Relaxed point defects in AgCuGa2O4 (P-6m2)

Each is one defect in a periodic cell, named by the atoms that it adds and removes. Nearby atoms may have rearranged, and its site needn't be the most stable one. Unless it was free, the lattice is the bulk crystal's, which may come from another functional.

O in place of one Cu atom (Ag12Cu11Ga24O49, charge -2, atomic moments summing to 1 μB), loosely relaxed in r2SCAN:
96
Lattice="8.9266 5.1538 0 0 10.3076 0 0 0 11.9235" pbc="T T T"
Ag 1.513 2.598 0.019
Ag 0.014 5.145 0.02
Ag 1.497 7.729 0.012
Ag 4.449 7.758 0.005
Ag 2.969 10.333 0.018
Ag 5.951 10.325 0.012
Ag 7.45 12.866 0.007
O 1.538 2.613 2.098
O 4.483 2.589 2.091
O 0.016 5.143 2.124
O 2.99 5.174 2.094
O 5.977 5.176 2.058
O 1.497 7.727 2.103
O 4.433 7.772 2.071
O 7.439 7.759 2.08
O 0.018 10.302 2.081
O 2.969 10.336 2.123
O 5.949 10.328 2.104
O 7.453 12.847 2.072
Ga 1.466 0.892 3.147
Ga 0.012 3.409 3.149
Ga 2.997 3.454 3.114
Ga 5.975 3.453 3.057
Ga 1.499 6.014 3.118
Ga 4.485 6.034 3.059
Ga 0.014 8.593 3.064
Ga 2.976 8.611 3.116
Ga 5.958 8.608 3.063
Ga 4.464 11.186 3.117
Ga 7.454 11.165 3.117
Ga 7.47 6.038 3.198
O 5.901 6.938 4.047
O 7.464 14.534 4.046
O 0.023 1.736 4.073
O 3.007 1.744 4.132
O 1.521 4.316 4.132
O 4.494 4.317 4.085
O 0.014 6.874 4.118
O 2.99 6.883 4.109
O 1.495 9.441 4.121
O 4.471 9.469 4.115
O 7.433 9.466 4.123
O 5.964 12.039 4.109
Cu 4.471 4.3 5.946
Cu 5.747 7.112 5.925
Cu 7.524 14.308 5.924
Cu 1.549 4.351 5.984
Cu 3 6.88 5.967
Cu 1.504 9.373 5.975
Cu 4.495 9.447 5.979
Cu 7.39 9.51 5.976
Cu 8.921 12.049 5.982
Cu 3.052 12.066 5.984
Cu 5.97 12.05 5.967
O 7.05 5.794 6.179
O 2.978 1.733 7.831
O 1.497 4.298 7.831
O 4.465 4.299 7.798
O 0.029 6.845 7.84
O 2.967 6.878 7.821
O 5.776 7.086 7.817
O 1.508 9.432 7.82
O 4.454 9.495 7.838
O 7.433 9.483 7.822
O 5.948 12.022 7.821
O 7.528 14.347 7.815
O 0.063 1.762 7.863
Ga 7.386 5.984 8.06
Ga 2.982 3.446 8.817
Ga 1.498 5.997 8.828
Ga 4.478 6.04 8.832
Ga 2.979 8.611 8.823
Ga 4.449 11.191 8.826
Ga 7.454 11.167 8.827
Ga 5.976 13.75 8.835
Ga 1.434 0.869 8.856
Ga 8.905 8.548 8.859
Ga 0.036 8.577 8.915
Ga 5.955 8.636 8.916
O 6.017 5.198 9.675
O 4.481 2.606 9.833
O 0.019 5.157 9.848
O 3.007 5.164 9.833
O 2.98 10.331 9.845
O 1.532 2.608 9.872
O 1.522 7.699 9.851
O 4.423 7.763 9.873
O 7.413 7.844 9.871
O 0.073 10.24 9.866
O 5.935 10.362 9.852
O 7.441 12.842 9.875
Ag 6.031 5.205 11.817
Ag 0.014 0.008 11.915
Ag 4.485 2.606 11.921
Ag 3.009 5.166 11.922
Ag 7.45 7.751 11.918

O in place of one Ga atom (Ag12Cu12Ga23O49, charge -1, atomic moments summing to 2 μB), loosely relaxed in r2SCAN:
96
Lattice="8.9266 5.1538 0 0 10.3076 0 0 0 11.9235" pbc="T T T"
Ag -0.001 5.14 0.039
Ag 2.971 5.144 0.035
Ag 5.932 5.157 0.039
Ag 1.482 7.725 0.019
Ag 4.453 7.734 0.039
Ag 7.433 7.725 0.019
Ag 5.943 10.306 0.035
Ag 4.457 12.88 0.007
Ag 7.435 12.861 0.039
O 1.122 0.657 2.01
O 1.507 2.905 1.973
O 8.791 5.076 1.996
O 3.261 10.167 1.976
O 4.512 2.608 2.081
O 0.002 5.2 2.125
O 3.024 5.19 2.12
O 6.003 5.178 2.139
O 1.49 7.728 2.099
O 4.499 7.714 2.125
O 7.436 7.737 2.096
O 6.003 10.335 2.119
O 7.485 12.921 2.138
Ga 0.051 3.396 3.104
Ga 2.966 3.39 3.102
Ga 5.97 3.447 3.107
Ga 1.518 6.008 3.105
Ga 4.477 6.028 3.119
Ga 5.961 8.619 3.106
Ga 2.965 8.657 3.105
Ga 4.417 11.183 3.104
Ga 7.457 11.173 3.118
Ga 7.454 6.075 3.208
Ga 0.061 8.573 3.209
O 1.512 4.317 4.146
O 4.501 4.321 4.125
O 7.469 4.312 4.139
O 2.994 6.872 4.129
O 4.494 9.458 4.146
O 7.45 9.465 4.128
O 5.992 12.045 4.124
O 3.144 1.817 4.156
O 0.013 6.836 4.154
O 5.927 6.901 4.153
O 8.798 6.97 4.167
O 1.507 9.288 4.169
Cu 3.06 1.767 5.94
Cu 1.493 4.314 5.972
Cu 4.461 4.287 5.961
Cu 0.007 6.835 5.984
Cu 2.962 6.866 5.967
Cu 5.923 6.894 5.984
Cu 8.845 6.934 5.954
Cu 1.502 9.347 5.954
Cu 4.481 9.434 5.972
Cu 7.43 9.433 5.966
Cu 5.947 12.029 5.961
Cu 7.429 14.593 5.968
O 1.47 4.289 7.82
O 4.444 4.284 7.815
O 2.956 6.853 7.824
O 5.923 6.861 7.83
O 8.899 6.867 7.796
O 1.474 9.422 7.796
O 4.452 9.429 7.82
O 7.418 9.435 7.824
O 2.967 12.017 7.788
O 5.935 12.009 7.816
O 8.908 12 7.83
O 7.407 14.579 7.807
Ga 2.955 3.421 8.825
Ga 4.441 5.998 8.849
Ga 7.411 5.999 8.814
Ga 2.957 8.575 8.831
Ga 8.907 8.575 8.83
Ga 7.417 11.149 8.848
Ga 1.473 11.155 8.779
Ga 4.444 11.15 8.824
Ga 5.93 13.727 8.838
Ga 8.905 13.72 8.814
Ga 1.47 5.996 8.853
Ga 5.931 8.577 8.851
O 1.469 2.545 9.799
O 2.957 5.133 9.839
O 5.932 5.137 9.835
O 1.466 7.722 9.83
O 4.438 7.718 9.842
O 7.423 7.71 9.831
O 2.942 10.302 9.799
O 5.927 10.296 9.839
O 8.906 10.287 9.842
O 4.44 12.867 9.821
O 7.419 12.87 9.835
O 8.909 15.447 9.756
Ag 8.832 15.403 11.812
Ag 1.488 2.591 11.893
Ag 2.99 10.297 11.894

O in place of one Ga atom (Ag12Cu12Ga23O49, charge -3), loosely relaxed in r2SCAN:
96
Lattice="8.9266 5.1538 0 0 10.3076 0 0 0 11.9235" pbc="T T T"
Ag 4.489 2.593 0.023
Ag 4.477 7.731 0.048
Ag 7.473 7.707 0.027
Ag 1.485 7.762 0.025
Ag 0.014 5.161 0.052
Ag 2.993 5.173 0.05
Ag 6.003 5.167 0.064
Ag 5.984 10.308 0.051
Ag 7.472 12.917 0.063
O 0.819 10.636 1.638
O 1.502 2.897 1.988
O 3.296 10.163 1.97
O 4.479 2.59 2.088
O 8.464 4.891 2.064
O 5.899 5.148 2.147
O 2.984 5.188 2.126
O 1.448 7.694 2.099
O 4.464 7.69 2.125
O 7.398 7.712 2.099
O 5.995 10.292 2.125
O 8.897 10.324 2.131
O 7.401 12.834 2.145
Ga 0.038 3.346 3.094
Ga 2.925 3.365 3.114
Ga 5.919 3.418 3.122
Ga 1.48 5.993 3.114
Ga 4.429 6.011 3.133
Ga 5.928 8.59 3.111
Ga 2.911 8.675 3.073
Ga 7.422 11.134 3.134
Ga 4.384 11.161 3.115
Ga 7.426 6.027 3.217
Ga 8.924 13.719 3.208
O 4.442 4.302 4.137
O 2.955 6.871 4.129
O 1.46 9.291 4.14
O 4.466 9.428 4.147
O 7.427 9.429 4.133
O 5.947 12.001 4.137
O 1.475 4.309 4.154
O 7.363 4.251 4.185
O 5.899 6.874 4.152
O 8.782 6.928 4.15
O 8.9 11.977 4.153
O 3.11 12.1 4.157
Cu 3.063 1.773 5.947
Cu 8.876 6.939 5.941
Cu 1.513 9.373 5.933
Cu 1.49 4.322 5.98
Cu 4.449 4.287 5.979
Cu 0.001 6.832 5.987
Cu 2.962 6.887 5.969
Cu 5.918 6.9 5.986
Cu 4.488 9.435 5.974
Cu 7.444 9.429 5.973
Cu 5.935 12.02 5.979
Cu 7.351 14.55 5.995
O 3.008 1.741 7.8
O 0.004 1.755 7.787
O 1.504 4.326 7.836
O 4.476 4.311 7.846
O 7.411 4.282 7.824
O 0.008 6.867 7.84
O 2.994 6.877 7.836
O 5.951 6.885 7.841
O 1.517 9.439 7.783
O 4.499 9.45 7.83
O 7.451 9.465 7.84
O 5.969 12.033 7.845
Ga 1.508 0.875 8.74
Ga 0.016 3.447 8.828
Ga 2.987 3.447 8.829
Ga 7.439 6.028 8.792
Ga 0.009 8.588 8.789
Ga 2.993 8.602 8.82
Ga 4.477 11.176 8.824
Ga 5.961 3.445 8.865
Ga 1.505 6.026 8.857
Ga 4.474 6.023 8.861
Ga 5.969 8.602 8.857
Ga 7.451 11.176 8.862
O 8.924 5.159 9.679
O 1.504 2.574 9.794
O 4.473 2.585 9.838
O 4.474 7.745 9.849
O 7.46 7.734 9.83
O 1.499 7.754 9.824
O 2.98 10.328 9.784
O 0.015 5.161 9.851
O 2.99 5.163 9.852
O 5.971 5.171 9.856
O 5.963 10.319 9.852
O 7.46 12.899 9.855
Ag 0.277 10.436 11.658
Ag 1.533 2.652 11.912
Ag 3.088 10.313 11.896

O in place of one Ga atom (Ag12Cu12Ga23O49, charge -2, atomic moments summing to 0.9 μB), loosely relaxed in r2SCAN:
96
Lattice="8.9266 5.1538 0 0 10.3076 0 0 0 11.9235" pbc="T T T"
Ag 2.971 5.144 0.034
Ag 5.931 5.158 0.038
Ag 1.482 7.724 0.019
Ag 4.453 7.733 0.038
Ag 7.432 7.725 0.018
Ag 5.943 10.306 0.034
Ag 8.925 10.293 0.038
Ag 4.46 12.881 0.005
Ag 7.435 12.86 0.039
O 1.125 0.659 1.993
O 1.507 2.912 1.968
O 8.792 5.076 1.995
O 3.268 10.163 1.97
O 4.515 2.611 2.072
O 0.001 5.201 2.119
O 3.024 5.192 2.114
O 6.006 5.181 2.134
O 1.49 7.728 2.093
O 4.5 7.713 2.12
O 7.436 7.738 2.091
O 6.004 10.335 2.114
O 7.487 12.923 2.133
Ga 0.052 3.394 3.113
Ga 2.968 3.388 3.112
Ga 5.97 3.449 3.113
Ga 1.517 6.01 3.11
Ga 4.477 6.029 3.123
Ga 5.961 8.62 3.11
Ga 2.963 8.659 3.113
Ga 4.416 11.186 3.112
Ga 7.458 11.174 3.122
Ga 7.455 6.076 3.22
Ga 0.063 8.574 3.222
O 3.14 1.815 4.145
O 1.513 4.32 4.138
O 4.501 4.323 4.115
O 7.467 4.312 4.131
O 0.013 6.834 4.149
O 2.995 6.873 4.122
O 5.924 6.904 4.148
O 4.496 9.459 4.138
O 7.45 9.466 4.121
O 5.993 12.045 4.116
O 8.801 6.969 4.159
O 1.508 9.293 4.16
Cu 3.039 1.754 5.941
Cu 1.493 4.308 5.973
Cu 4.464 4.291 5.961
Cu 0.004 6.831 5.987
Cu 2.964 6.864 5.968
Cu 5.92 6.894 5.986
Cu 8.87 6.916 5.954
Cu 1.499 9.373 5.955
Cu 4.477 9.441 5.972
Cu 7.429 9.436 5.967
Cu 5.947 12.028 5.961
Cu 7.433 14.594 5.97
O 1.469 4.289 7.829
O 4.444 4.285 7.825
O 2.956 6.852 7.832
O 5.923 6.861 7.839
O 8.899 6.866 7.805
O 1.473 9.421 7.806
O 4.452 9.428 7.828
O 7.416 9.434 7.832
O 2.967 12.016 7.799
O 5.936 12.008 7.824
O 8.907 11.999 7.84
O 7.406 14.578 7.818
Ga 2.955 3.418 8.817
Ga 1.47 5.994 8.848
Ga 4.44 5.997 8.844
Ga 7.413 5.999 8.808
Ga 2.955 8.575 8.823
Ga 5.93 8.577 8.847
Ga 8.907 8.573 8.823
Ga 7.416 11.148 8.843
Ga 1.473 11.154 8.771
Ga 4.441 11.151 8.816
Ga 5.929 13.727 8.831
Ga 8.906 13.721 8.808
O 1.468 2.544 9.803
O 2.956 5.132 9.844
O 5.932 5.138 9.84
O 1.465 7.72 9.835
O 4.437 7.718 9.846
O 7.421 7.71 9.835
O 2.941 10.3 9.803
O 5.925 10.295 9.843
O 8.905 10.285 9.846
O 4.44 12.867 9.825
O 7.418 12.87 9.84
O 8.909 15.447 9.763
Ag 8.828 15.4 11.813
Ag 1.488 2.591 11.893
Ag 2.99 10.297 11.892

Ag in place of one O atom (Ag13Cu12Ga24O47, charge +1), loosely relaxed in r2SCAN:
96
Lattice="8.9266 5.1538 0 0 10.3076 0 0 0 11.9235" pbc="T T T"
Ag 0.002 0.007 0.038
O 0 5.26 2.029
O 1.467 2.62 2.104
O 4.449 2.635 2.069
O 2.976 5.213 2.064
O 5.959 5.222 2.09
O 1.485 7.804 2.069
O 4.475 7.79 2.071
O 7.457 7.775 2.102
O 2.965 10.377 2.092
O 5.946 10.368 2.064
O 7.44 12.959 2.069
O 0 0.094 2.168
Ga 8.925 8.735 2.94
Ga 1.504 0.908 3.138
Ga 2.977 3.5 3.079
Ga 5.933 3.489 3.052
Ga 1.499 6.101 3.059
Ga 4.462 6.07 3.073
Ga 7.421 6.062 3.132
Ga 0 8.644 3.11
Ga 2.991 8.644 3.054
Ga 5.947 8.656 3.08
Ga 4.463 11.224 3.075
Ga 7.426 11.255 3.057
O 2.99 1.786 4.109
O 7.399 4.305 4.11
O 1.498 4.392 4.072
O 4.457 4.352 4.089
O -0.001 6.923 4.086
O 2.986 6.927 4.084
O 5.938 6.938 4.108
O 1.526 9.457 4.109
O 4.469 9.506 4.091
O 7.429 9.549 4.068
O 5.941 12.084 4.084
Ag 0 2.254 5.121
Cu 4.462 4.293 5.938
Cu 1.515 4.371 5.926
Cu 2.999 6.872 5.934
Cu 1.747 9.216 5.941
Cu 4.466 9.447 5.941
Cu 7.414 9.53 5.922
Cu 5.931 12.032 5.934
Cu 8.926 12.044 5.937
Cu 7.169 14.373 5.939
Cu 2.956 1.729 5.959
Cu 5.974 6.877 5.958
Cu 8.924 5.46 6.453
O 0.005 1.651 7.845
O 1.493 4.261 7.769
O 4.47 4.261 7.786
O 0.001 6.843 7.785
O 2.982 6.839 7.783
O 5.963 6.833 7.806
O 1.495 9.4 7.803
O 4.46 9.413 7.79
O 7.437 9.415 7.767
O 2.968 11.987 7.806
O 5.948 11.994 7.782
O 7.436 14.556 7.799
Ga 0.001 3.396 8.781
Ga 2.976 3.404 8.802
Ga 1.492 5.976 8.793
Ga 4.466 5.978 8.802
Ga 0.002 8.533 8.839
Ga 2.986 8.547 8.824
Ga 5.953 8.558 8.802
Ga 4.463 11.132 8.803
Ga 7.436 11.13 8.792
Ga 5.942 13.701 8.823
Ga 7.43 5.99 8.875
Ga 1.501 11.143 8.875
O 1.49 2.566 9.818
O 0 5.117 9.773
O 2.977 5.121 9.795
O 5.946 5.113 9.82
O 1.495 7.685 9.811
O 4.467 7.695 9.806
O 7.438 7.72 9.817
O 0 10.248 9.838
O 2.983 10.267 9.823
O 5.952 10.276 9.795
O 4.461 12.85 9.807
O 7.433 12.841 9.81
Ag 1.492 2.59 11.914
Ag 4.459 2.588 11.898
Ag 0.001 5.175 11.856
Ag 2.979 5.165 11.889
Ag 5.954 5.169 11.917
Ag 1.489 7.741 11.902
Ag 4.467 7.743 11.899
Ag 7.437 7.746 11.913
Ag 2.975 10.321 11.92
Ag 5.948 10.321 11.89
Ag 7.438 12.896 11.901

Ag in place of one O atom (Ag13Cu12Ga24O47, charge +3), loosely relaxed in r2SCAN:
96
Lattice="8.9266 5.1538 0 0 10.3076 0 0 0 11.9235" pbc="T T T"
Ag 0.006 0.012 0.032
Ag 1.477 2.586 0.029
Ag 7.448 7.735 0.002
O 5.888 5.112 2.035
O 3.049 10.271 2.043
O 8.921 10.388 2.024
O 2.938 5.119 2.076
O 4.506 7.698 2.072
O 1.491 7.758 2.062
O 5.984 10.294 2.079
O 4.423 12.857 2.094
O 7.439 12.934 2.079
O 0.012 0.097 2.213
O 1.413 2.52 2.19
O 7.51 7.692 2.175
Ga 0.004 3.595 2.938
Ga 7.306 5.932 2.979
Ga 3.02 8.55 3.036
Ga 1.633 11.076 3.007
Ga 2.967 3.421 3.11
Ga 4.428 5.983 3.055
Ga 1.493 6.051 3.053
Ga 0.006 8.593 3.106
Ga 5.952 8.589 3.092
Ga 4.5 11.147 3.086
Ga 7.433 11.219 3.05
Ga 5.917 13.719 3.066
O 1.459 4.302 4.086
O 4.454 4.286 4.102
O 7.423 4.318 4.095
O 5.971 6.846 4.09
O 0.002 6.878 4.089
O 2.986 6.852 4.083
O 1.538 9.415 4.073
O 4.476 9.433 4.093
O 7.446 9.474 4.095
O 2.946 11.991 4.115
O 5.952 12.03 4.098
Ag 8.537 7.594 5.435
Cu 1.478 4.324 5.935
Cu 4.459 4.307 5.947
Cu 7.387 4.316 5.939
Cu 3.008 6.812 5.933
Cu 5.956 6.838 5.942
Cu 1.801 9.04 5.891
Cu 4.474 9.444 5.943
Cu 8.917 12.036 5.94
Cu 5.952 12.054 5.947
Cu 2.872 1.678 5.964
Cu 7.298 9.72 5.955
Cu 0.522 0.481 6.461
O 1.474 9.441 7.748
O 0 1.717 7.84
O 2.938 1.728 7.807
O 1.479 4.305 7.774
O 4.459 4.314 7.779
O 7.445 4.321 7.782
O 2.976 6.884 7.771
O 5.957 6.89 7.781
O 4.451 9.468 7.782
O 7.418 9.487 7.786
O 8.918 12.045 7.778
O 5.939 12.054 7.784
Ga 2.97 3.463 8.809
Ga 5.938 3.453 8.806
Ga 1.483 6.033 8.792
Ga 4.462 6.031 8.799
Ga 7.429 6.036 8.84
Ga 2.989 8.595 8.812
Ga 5.947 8.612 8.806
Ga 8.916 8.623 8.81
Ga 4.459 11.189 8.797
Ga 7.426 11.194 8.81
Ga 8.917 13.743 8.82
Ga 1.498 0.905 8.947
O 1.482 2.632 9.848
O 4.449 2.596 9.801
O 2.969 5.18 9.792
O 5.947 5.169 9.793
O 4.468 7.742 9.798
O 1.494 7.753 9.787
O 7.436 7.761 9.814
O 0.006 10.303 9.833
O 2.975 10.309 9.804
O 5.937 10.332 9.803
O 8.922 10.336 9.785
O 7.426 12.908 9.803
Ag 4.449 2.573 11.9
Ag 5.927 5.145 11.863
Ag 2.961 5.154 11.887
Ag 1.492 7.747 11.881
Ag 4.477 7.722 11.887
Ag 3.005 10.297 11.878
Ag 5.96 10.314 11.894
Ag 8.924 10.344 11.851
Ag 7.432 12.91 11.895

Ag in place of one O atom (Ag13Cu12Ga24O47, charge -1), loosely relaxed in r2SCAN:
96
Lattice="8.9266 5.1538 0 0 10.3076 0 0 0 11.9235" pbc="T T T"
Ag 1.494 2.353 0.004
Ag 0.066 5.034 0.021
Ag 3.023 4.998 0.024
Ag 5.988 5.173 0.018
Ag 4.477 7.72 0.019
Ag 7.459 7.679 0.019
Ag 6.193 10.359 0.025
Ag 4.58 12.929 0.022
Ag 7.629 13.027 0.005
Ag 1.614 7.356 0.058
Ag 3.523 10.391 0.088
Ag 8.642 5.279 1.309
O 1.451 2.615 2.129
O 4.421 2.591 2.122
O 2.921 5.165 2.12
O 5.845 5.158 2.12
O 4.421 7.748 2.131
O 7.379 7.804 2.122
O 5.911 10.34 2.125
O 8.889 10.327 2.119
O 7.38 12.886 2.126
O 1.45 7.712 2.202
O 2.962 10.335 2.224
Ga 1.471 0.903 3.14
Ga 5.891 3.447 3.111
Ga 2.936 3.466 3.121
Ga 4.401 6.03 3.115
Ga 2.933 8.608 3.122
Ga 5.901 8.624 3.115
Ga 8.883 8.623 3.11
Ga 7.387 11.174 3.121
Ga 8.87 13.722 3.147
Ga 1.444 6.026 3.157
Ga 7.361 6.05 3.238
Ga 4.423 11.187 3.165
O 2.936 1.774 4.146
O 1.442 4.319 4.139
O 4.415 4.315 4.14
O 7.369 4.29 4.143
O 2.95 6.882 4.148
O 5.899 6.894 4.142
O 8.891 6.918 4.139
O 1.401 9.484 4.105
O 7.397 9.469 4.14
O 5.903 12.045 4.141
O 8.855 12.022 4.144
O 4.442 9.451 4.153
Cu 1.457 9.449 5.93
Cu 2.964 1.782 5.973
Cu 7.32 4.229 5.964
Cu 1.455 4.305 5.986
Cu 4.434 4.308 5.991
Cu 2.992 6.854 5.983
Cu 5.889 6.901 5.99
Cu 8.919 6.993 5.96
Cu 4.49 9.432 5.985
Cu 7.416 9.46 5.991
Cu 5.924 12.043 5.988
Cu 8.861 12 5.976
O 1.505 9.428 7.744
O 2.989 1.751 7.8
O 1.487 4.315 7.831
O 4.448 4.297 7.841
O 7.36 4.272 7.779
O 2.992 6.851 7.82
O 5.938 6.878 7.831
O 8.905 6.945 7.775
O 4.494 9.441 7.82
O 7.434 9.458 7.841
O 5.934 12.017 7.833
O 8.902 12.001 7.806
Ga 1.475 0.879 8.707
Ga 8.898 13.741 8.733
Ga 2.966 3.441 8.848
Ga 5.938 3.432 8.845
Ga 1.485 6.019 8.827
Ga 7.414 6.024 8.787
Ga 2.98 8.585 8.796
Ga 8.925 8.599 8.845
Ga 4.457 11.165 8.828
Ga 7.43 11.17 8.848
Ga 4.46 6.01 8.855
Ga 5.953 8.593 8.858
O 8.879 5.173 9.598
O 2.965 10.307 9.744
O 1.482 2.565 9.804
O 4.461 2.576 9.848
O 0.003 5.155 9.849
O 5.946 5.155 9.843
O 1.48 7.733 9.766
O 4.461 7.729 9.833
O 7.437 7.73 9.841
O 7.442 12.892 9.815
O 2.969 5.15 9.853
O 5.956 10.314 9.851
Ag 1.153 9.796 11.279

Ag in place of one O atom (Ag13Cu12Ga24O47, charge +2, atomic moments summing to 0.8 μB), loosely relaxed in r2SCAN:
96
Lattice="8.9266 5.1538 0 0 10.3076 0 0 0 11.9235" pbc="T T T"
Ag 0.005 0.014 0.037
Ag 1.484 2.588 0.026
O 8.918 10.372 2.032
O 4.435 2.575 2.088
O 2.954 5.141 2.066
O 5.926 5.148 2.064
O 4.484 7.725 2.063
O 7.478 7.72 2.134
O 1.484 7.757 2.059
O 3.003 10.307 2.071
O 5.962 10.315 2.071
O 7.439 12.931 2.076
O 0.01 0.083 2.193
O 1.439 2.542 2.159
Ga 0.004 3.56 2.955
Ga 3.003 8.574 3.038
Ga 2.97 3.442 3.103
Ga 5.929 3.434 3.072
Ga 4.438 6.004 3.053
Ga 7.359 5.982 3.053
Ga 1.492 6.051 3.055
Ga 0.002 8.6 3.102
Ga 5.942 8.605 3.078
Ga 1.571 11.12 3.084
Ga 4.48 11.169 3.084
Ga 7.426 11.218 3.052
O 2.962 1.713 4.119
O 1.471 4.325 4.079
O 4.456 4.302 4.096
O 7.42 4.304 4.105
O 2.982 6.865 4.079
O 5.933 6.877 4.093
O 1.531 9.405 4.085
O 4.468 9.451 4.089
O 7.428 9.494 4.085
O 5.948 12.04 4.095
O 8.925 12.035 4.084
Ag 8.544 7.455 5.257
Cu 1.467 4.315 5.93
Cu 4.466 4.311 5.943
Cu 3.014 6.804 5.93
Cu 5.913 6.861 5.947
Cu 1.799 9.009 5.902
Cu 4.469 9.45 5.94
Cu 7.35 9.646 5.946
Cu 5.957 12.049 5.944
Cu 8.92 12.032 5.935
Cu 2.906 1.696 5.97
Cu 7.39 4.295 5.951
Cu 0.548 0.488 6.438
O 0.004 1.706 7.846
O 2.947 1.719 7.817
O 1.481 4.293 7.775
O 4.463 4.305 7.782
O 7.447 4.311 7.795
O 2.977 6.876 7.773
O 5.951 6.881 7.789
O 1.476 9.437 7.761
O 4.451 9.461 7.785
O 7.423 9.474 7.781
O 5.944 12.045 7.786
O 8.92 12.038 7.779
Ga 5.942 3.447 8.81
Ga 2.973 3.455 8.808
Ga 1.483 6.019 8.786
Ga 4.464 6.022 8.802
Ga 7.433 6.029 8.837
Ga 2.985 8.591 8.814
Ga 5.947 8.603 8.802
Ga 8.919 8.605 8.798
Ga 4.461 11.181 8.8
Ga 7.429 11.182 8.806
Ga 8.92 13.738 8.823
Ga 1.5 0.898 8.947
O 1.487 2.625 9.847
O 4.456 2.589 9.805
O 2.971 5.172 9.792
O 5.949 5.163 9.805
O 1.493 7.738 9.789
O 4.463 7.736 9.798
O 7.433 7.754 9.809
O 0.008 10.296 9.839
O 2.978 10.302 9.818
O 5.94 10.322 9.8
O 8.922 10.323 9.782
O 7.43 12.895 9.806
Ag 4.455 2.582 11.903
Ag 2.968 5.158 11.886
Ag 5.943 5.156 11.889
Ag 1.488 7.742 11.883
Ag 4.469 7.733 11.887
Ag 7.44 7.739 11.913
Ag 2.989 10.309 11.904
Ag 5.952 10.318 11.892
Ag 8.923 10.335 11.858
Ag 7.435 12.906 11.898

Ag in place of one Ga atom (Ag13Cu12Ga23O48, charge -2), loosely relaxed in r2SCAN:
96
Lattice="8.9266 5.1538 0 0 10.3076 0 0 0 11.9235" pbc="T T T"
Ag 1.488 2.574 0.045
Ag 8.925 5.152 0.042
Ag 2.975 10.307 0.044
O 4.492 2.596 2.04
O 1.486 7.697 2.038
O 7.406 7.749 2.038
O 1.487 2.7 2.089
O 8.816 5.092 2.087
O 2.979 5.166 2.065
O 5.94 5.155 2.061
O 4.466 7.723 2.063
O 3.078 10.249 2.087
O 5.96 10.308 2.064
O 8.921 10.315 2.062
O 7.431 12.875 2.064
Ga 0.002 3.426 3.059
Ga 2.971 3.427 3.06
Ga 5.953 3.439 3.087
Ga 1.485 6.011 3.088
Ga 4.464 6.014 3.065
Ga 7.447 6.014 3.06
Ga 0.005 8.598 3.059
Ga 2.967 8.6 3.059
Ga 5.947 8.591 3.089
Ga 4.451 11.167 3.059
Ga 7.439 11.166 3.065
Ag 1.488 0.863 4.069
O 1.49 4.308 4.11
O 4.497 4.342 4.075
O 2.998 6.82 4.074
O 5.893 6.878 4.076
O 4.474 9.442 4.11
O 7.405 9.495 4.075
O 6.008 12.032 4.073
O 8.903 11.973 4.076
O 7.429 14.594 4.11
O 3.375 1.948 4.221
O 8.527 7.101 4.218
O 1.487 8.992 4.219
Cu 1.491 4.303 5.946
Cu 4.471 4.314 5.924
Cu 2.988 6.858 5.924
Cu 5.93 6.865 5.925
Cu 4.469 9.442 5.946
Cu 7.434 9.467 5.925
Cu 5.97 12.022 5.924
Cu 8.912 12.008 5.925
Cu 7.429 14.591 5.947
Cu 3.147 1.819 6.01
Cu 8.751 6.971 6.01
Cu 1.484 9.248 6.01
O 0.005 1.713 7.845
O 1.488 4.282 7.804
O 4.461 4.29 7.791
O 0.001 6.872 7.791
O 2.974 6.873 7.792
O 5.953 6.869 7.791
O 7.441 9.444 7.792
O 1.486 9.451 7.844
O 4.454 9.451 7.804
O 2.971 12.022 7.844
O 5.947 12.022 7.792
O 7.447 14.605 7.804
Ga 0.003 3.434 8.824
Ga 2.973 3.434 8.825
Ga 1.487 6.006 8.791
Ga 4.463 6.01 8.79
Ga 7.439 6.008 8.823
Ga 2.976 8.59 8.824
Ga 5.947 8.589 8.791
Ga 4.46 11.162 8.824
Ga 7.439 11.164 8.79
Ga 5.953 13.743 8.792
Ga 8.924 13.742 8.824
Ga 1.488 11.165 8.853
O 1.487 2.579 9.848
O 2.977 5.155 9.802
O 5.946 5.153 9.802
O 1.487 7.713 9.807
O 4.463 7.724 9.801
O 7.425 7.736 9.806
O 2.979 10.302 9.848
O 5.954 10.307 9.801
O 8.923 10.308 9.802
O 4.476 12.89 9.807
O 7.436 12.878 9.801
O 8.922 15.457 9.845
Ag 4.47 2.58 11.899
Ag 0.002 5.148 11.906
Ag 2.974 5.151 11.907
Ag 5.955 5.153 11.906
Ag 1.487 7.723 11.899
Ag 4.46 7.733 11.906
Ag 7.433 7.733 11.899
Ag 5.946 10.306 11.907
Ag 7.44 12.884 11.906
